Relaxed structures: Fm-3m Pb(110) on Pnna BiTaO4(010)

5 cells of Pb(110) on 3 of BiTaO4(010), with [001] along [001]; the film is strained by +0.0% and −3.7% in the plane and +2.4% along its normal. The learned potential PET-MAD placed the film on the substrate, for up to three pairs of terminations. DFT then relaxed up to 6 Å on each side of the interface, with the rest of the substrate held and the rest of the film rigid, and the same atoms of each slab alone.

The interface (Bi24O96Pb35Ta24), relaxed in r2SCAN+rVV10:
179
Lattice="4.963 0 0 0 16.9015 0 0 0 48" pbc="T T F"
Bi 3.577 4.12 6.531
Bi 3.577 9.754 6.531
Bi 3.577 15.388 6.531
O 4.352 2.3 7.115
O 4.352 7.934 7.115
O 4.352 13.568 7.115
O 0.301 4.998 7.257
O 0.301 10.632 7.257
O 0.301 16.266 7.257
O 2.577 3.676 8.339
O 2.577 9.309 8.339
O 2.577 14.943 8.339
O 2.445 0.697 8.363
O 2.445 6.33 8.363
O 2.445 11.964 8.363
Ta 3.711 1.939 8.915
Ta 3.711 7.573 8.915
Ta 3.711 13.207 8.915
Ta 1.134 4.866 8.999
Ta 1.134 10.5 8.999
Ta 1.134 16.134 8.999
O 0.056 3.455 9.63
O 0.056 9.089 9.63
O 0.056 14.723 9.63
O 4.94 0.692 9.678
O 4.94 6.326 9.678
O 4.94 11.96 9.678
O 2.872 2.343 10.683
O 2.872 7.977 10.683
O 2.872 13.611 10.683
O 2.021 5.131 10.783
O 2.021 10.765 10.783
O 2.021 16.398 10.783
Bi 1.36 1.409 11.88
Bi 3.603 4.225 11.88
Bi 1.36 7.042 11.88
Bi 3.603 9.859 11.88
Bi 1.36 12.676 11.88
Bi 3.603 15.493 11.88
O 2.92 0.492 13.023
O 2.043 3.309 13.023
O 2.92 6.126 13.023
O 2.043 8.943 13.023
O 2.92 11.76 13.023
O 2.043 14.577 13.023
O 0.035 2.023 14.174
O 4.928 4.84 14.174
O 0.035 7.657 14.174
O 4.928 10.474 14.174
O 0.035 13.291 14.174
O 4.928 16.108 14.174
Ta 3.722 0.765 14.819
Ta 1.241 3.582 14.819
Ta 3.722 6.398 14.819
Ta 1.241 9.215 14.819
Ta 3.722 12.032 14.819
Ta 1.241 14.849 14.819
O 2.446 2.023 15.464
O 2.517 4.84 15.464
O 2.446 7.657 15.464
O 2.517 10.474 15.464
O 2.446 13.291 15.464
O 2.517 16.108 15.464
O 4.525 0.492 16.614
O 0.438 3.309 16.614
O 4.525 6.126 16.614
O 0.438 8.943 16.614
O 4.525 11.76 16.614
O 0.438 14.577 16.614
Bi 1.121 1.409 17.758
Bi 3.842 4.225 17.758
Bi 1.121 7.042 17.758
Bi 3.842 9.859 17.758
Bi 1.121 12.676 17.758
Bi 3.842 15.493 17.758
O 4.525 2.325 18.901
O 0.438 5.142 18.901
O 4.525 7.959 18.901
O 0.438 10.776 18.901
O 4.525 13.593 18.901
O 0.438 16.41 18.901
O 2.446 0.793 20.052
O 2.517 3.611 20.052
O 2.446 6.427 20.052
O 2.517 9.244 20.052
O 2.446 12.061 20.052
O 2.517 14.878 20.052
Ta 3.722 2.052 20.697
Ta 1.241 4.869 20.697
Ta 3.722 7.686 20.697
Ta 1.241 10.503 20.697
Ta 3.722 13.32 20.697
Ta 1.241 16.137 20.697
O 0.035 0.793 21.342
O 4.928 3.611 21.342
O 0.035 6.427 21.342
O 4.928 9.244 21.342
O 0.035 12.061 21.342
O 4.928 14.878 21.342
O 2.92 2.325 22.492
O 2.043 5.142 22.492
O 2.92 7.959 22.492
O 2.043 10.776 22.492
O 2.92 13.593 22.492
O 2.043 16.41 22.492
Bi 1.36 1.409 23.636
Bi 3.603 4.225 23.636
Bi 1.36 7.042 23.636
Bi 3.603 9.859 23.636
Bi 1.36 12.676 23.636
Bi 3.603 15.493 23.636
O 2.933 0.502 24.737
O 2.089 3.268 24.824
O 2.885 6.074 24.816
O 2.071 8.929 24.807
O 2.919 11.752 24.767
O 2.073 14.587 24.838
O 0.089 1.969 25.937
O 4.923 4.801 25.908
O 0.046 7.641 25.869
O 4.896 10.421 25.888
O 0.059 13.262 25.93
O 4.766 15.962 25.91
Ta 3.795 0.674 26.522
Ta 3.805 11.953 26.543
Ta 1.229 3.595 26.569
Ta 3.762 6.437 26.584
Ta 1.26 9.209 26.625
Ta 1.211 14.838 26.637
O 2.538 2.038 27.238
O 2.461 7.664 27.214
O 2.426 10.554 27.245
O 2.498 13.291 27.17
O 2.23 16.356 27.231
O 2.532 4.809 27.258
O 4.526 0.43 28.276
O 4.601 6.044 28.297
O 0.356 8.904 28.323
O 4.59 11.775 28.334
O 0.572 3.144 28.401
O 0.6 14.478 28.424
Bi 1.429 1.075 28.889
Bi 1.434 12.665 29.081
Pb 3.67 4.191 29.233
Bi 1.212 7.233 29.545
Pb 3.987 9.981 29.916
Pb 3.9 14.252 31.106
Pb 3.925 0.605 31.416
Pb 3.802 7.014 31.544
Pb 1.266 9.128 32.396
Pb 1.269 12.405 32.547
Pb 1.394 2.259 32.727
Pb 1.308 5.48 32.797
Pb 1.397 15.768 32.83
Pb 3.929 13.969 34.416
Pb 3.93 10.656 34.527
Pb 3.939 0.635 34.61
Pb 3.935 3.985 34.647
Pb 3.99 7.393 34.678
Pb 1.419 2.28 36.435
Pb 1.419 5.66 36.435
Pb 1.419 9.041 36.435
Pb 1.419 12.421 36.435
Pb 1.419 15.801 36.435
Pb 3.901 0.594 38.191
Pb 3.901 3.974 38.191
Pb 3.901 7.355 38.191
Pb 3.901 10.735 38.191
Pb 3.901 14.115 38.191
Pb 1.419 2.285 40.043
Pb 1.419 5.665 40.043
Pb 1.419 9.045 40.043
Pb 1.419 12.425 40.043
Pb 1.419 15.806 40.043
Pb 3.902 0.595 41.594
Pb 3.902 3.975 41.594
Pb 3.902 7.355 41.594
Pb 3.902 10.735 41.594
Pb 3.902 14.116 41.594

The strained slab of Fm-3m Pb(110) alone (Pb35), relaxed in r2SCAN+rVV10:
35
Lattice="4.963 0 0 0 16.9015 0 0 0 24" pbc="T T F"
Pb 3.788 0.492 6.739
Pb 3.786 3.872 6.738
Pb 3.788 7.252 6.738
Pb 3.786 10.633 6.739
Pb 3.787 14.012 6.738
Pb 1.306 2.184 8.291
Pb 1.305 5.564 8.29
Pb 1.306 8.944 8.29
Pb 1.304 12.324 8.291
Pb 1.306 15.705 8.29
Pb 3.788 0.491 10.081
Pb 3.788 3.872 10.081
Pb 3.787 7.253 10.081
Pb 3.788 10.633 10.081
Pb 3.787 14.014 10.081
Pb 1.306 2.181 12.018
Pb 1.306 5.561 12.018
Pb 1.306 8.942 12.018
Pb 1.306 12.322 12.018
Pb 1.306 15.702 12.018
Pb 3.788 0.495 13.775
Pb 3.788 3.875 13.775
Pb 3.788 7.256 13.775
Pb 3.788 10.636 13.775
Pb 3.788 14.016 13.775
Pb 1.305 2.185 15.627
Pb 1.305 5.566 15.627
Pb 1.305 8.946 15.627
Pb 1.305 12.326 15.627
Pb 1.305 15.707 15.627
Pb 3.789 0.495 17.178
Pb 3.789 3.876 17.178
Pb 3.789 7.256 17.178
Pb 3.789 10.636 17.178
Pb 3.789 14.017 17.178
